Crystal record: La2Lu2SiGeO (Cmmm)

La2Lu2SiGeO was derived from La2Y2Ge2O (I4/mmm; itself a constructed crystal) by replacing Y by Lu, then making a 1 + 1 superlattice of Ge and Si (001) planes (on the ordered crystal's own axes), then rearranging the Si and Ge atoms into a pattern of space group Cmmm.

Method
The geometry is from r2SCAN (our DFT code, 500 eV cutoff) under symmetry constraints. Single-point runs followed with the hybrid HSE06 (our DFT code). Values from PBEsol (our DFT code) follow a separate relaxation.

Computing times, on virtual CPUs of a shared AMD EPYC server
Method | k-points | One run
r2SCAN (our DFT code) | 5×5×5 | 2.4 min on 1 CPU
r2SCAN (VASP) | 5×5×5 | not given
PBEsol (our DFT code) | 5×5×5 | 1.7 min on 1 CPU
r2SCAN+rVV10 (our DFT code) | 5×5×5 | 48 s on 2 CPUs
HSE06 (our DFT code) | 5×5×5 | 2.3 min on 8 CPUs
HISS (our DFT code) | 5×5×5 | 2.8 min on 8 CPUs
One run is the wall time to compute the 14-atom cell from scratch, at fixed geometry with those k-points, plus any analysis of its bands, orbitals and charges, which differs between methods.

HSE06 tends to make a metal's bands too wide and its moments too large, so a GGA is often nearer to measurement. The density of states is a broadened average over interpolated bands, and can be 20% or more from the value at the Fermi level itself. The k-mesh alone can make changes of about 3% in the density of states, so its trend here is hardly resolved.

Structure
The crystal is orthorhombic (Cmmm). Its primitive cell in fractional coordinates:
a, b, c = 6.333, 6.334, 8.697 Å; α, β, γ = 90°, 68.65°, 90°
O 0.9995 0 0.0011
O 0.4995 0.5 0.0011
Si 0.6239 0 0.7522
Si 0.375 0 0.25
Ge 0.1247 0.5 0.7506
Ge 0.8742 0.5 0.2516
Lu 0.2508 0.7516 0.0011
Lu 0.7481 0.2484 0.0011
Lu 0.7481 0.7516 0.0011
Lu 0.2508 0.2484 0.0011
La 0.8241 0 0.3518
La 0.3245 0.5 0.351
La 0.6744 0.5 0.6511
La 0.1749 0 0.6503

Properties
Property | r2SCAN | HSE06 | PBEsol
Formation energy (eV/atom) | −1.537 | n/a | −1.427
Volume per atom (Å³) | 23.21 | n/a | 22.44
Density of states within 0.4 eV of E_F (states/eV per atom) | 0.69 | 0.60 | 0.72

It has no band gap in r2SCAN. It has none in HSE06 or HISS either.

Stability
At 0 K, the machine-learned potential SevenNet-l3i5 finds no imaginary vibration in a supercell of 56 atoms.